Relaxed structures: Ag2ZnGeTe4

In Ag2ZnGeTe4, every Te atom was replaced by S or Se. Each began in the structure of Ag2ZnGeTe4, and the atoms and the lattice relaxed within its symmetry.

Ag2ZnGeTe4 (I-42m), relaxed in HSE12s (our DFT code):
{"group": "I-42m", "cell": {"a": 6.157, "c": 13.048}, "sites": [["Ag", "4d", 0, 0.5, 0.25], ["Ge", "2b", 0, 0, 0.5], ["Te", "8i", 0.2431, 0.2431, 0.6173], ["Zn", "2a", 0, 0, 0]]}

Ag2ZnGeTe4 (I-42m), relaxed in LDA (CP2K):
{"group": "I-42m", "cell": {"a": 6.094, "c": 12.615}, "sites": [["Ag", "4d", 0, 0.5, 0.25], ["Ge", "2b", 0, 0, 0.5], ["Te", "8i", 0.2487, 0.2487, 0.6208], ["Zn", "2a", 0, 0, 0]]}

Ag2ZnGeS4 (I-42m), relaxed in vdW-DF2 (VASP):
{"group": "I-42m", "cell": {"a": 5.528, "c": 12.586}, "sites": [["Ag", "4d", 0, 0.5, 0.25], ["Ge", "2b", 0, 0, 0.5], ["S", "8i", 0.2404, 0.2404, 0.6086], ["Zn", "2a", 0, 0, 0]]}

Ag2ZnGeS4 (I-42m), relaxed in HSE12s (our DFT code):
{"group": "I-42m", "cell": {"a": 5.356, "c": 12.152}, "sites": [["Ag", "4d", 0, 0.5, 0.25], ["Ge", "2b", 0, 0, 0.5], ["S", "8i", 0.2379, 0.2379, 0.6077], ["Zn", "2a", 0, 0, 0]]}

Ag2ZnGeS4 (I-42m), relaxed in LDA (CP2K):
{"group": "I-42m", "cell": {"a": 5.262, "c": 11.7}, "sites": [["Ag", "4d", 0, 0.5, 0.25], ["Ge", "2b", 0, 0, 0.5], ["S", "8i", 0.242, 0.242, 0.6117], ["Zn", "2a", 0, 0, 0]]}

Ag2ZnGeSe4 (I-42m), relaxed in HSE06 (our DFT code):
{"group": "I-42m", "cell": {"a": 5.662, "c": 12.552}, "sites": [["Ag", "4d", 0, 0.5, 0.25], ["Ge", "2b", 0, 0, 0.5], ["Se", "8i", 0.2408, 0.2408, 0.6118], ["Zn", "2a", 0, 0, 0]]}

Ag2ZnGeSe4 (I-42m), relaxed in HSE12s (our DFT code):
{"group": "I-42m", "cell": {"a": 5.655, "c": 12.585}, "sites": [["Ag", "4d", 0, 0.5, 0.25], ["Ge", "2b", 0, 0, 0.5], ["Se", "8i", 0.2401, 0.2401, 0.6112], ["Zn", "2a", 0, 0, 0]]}
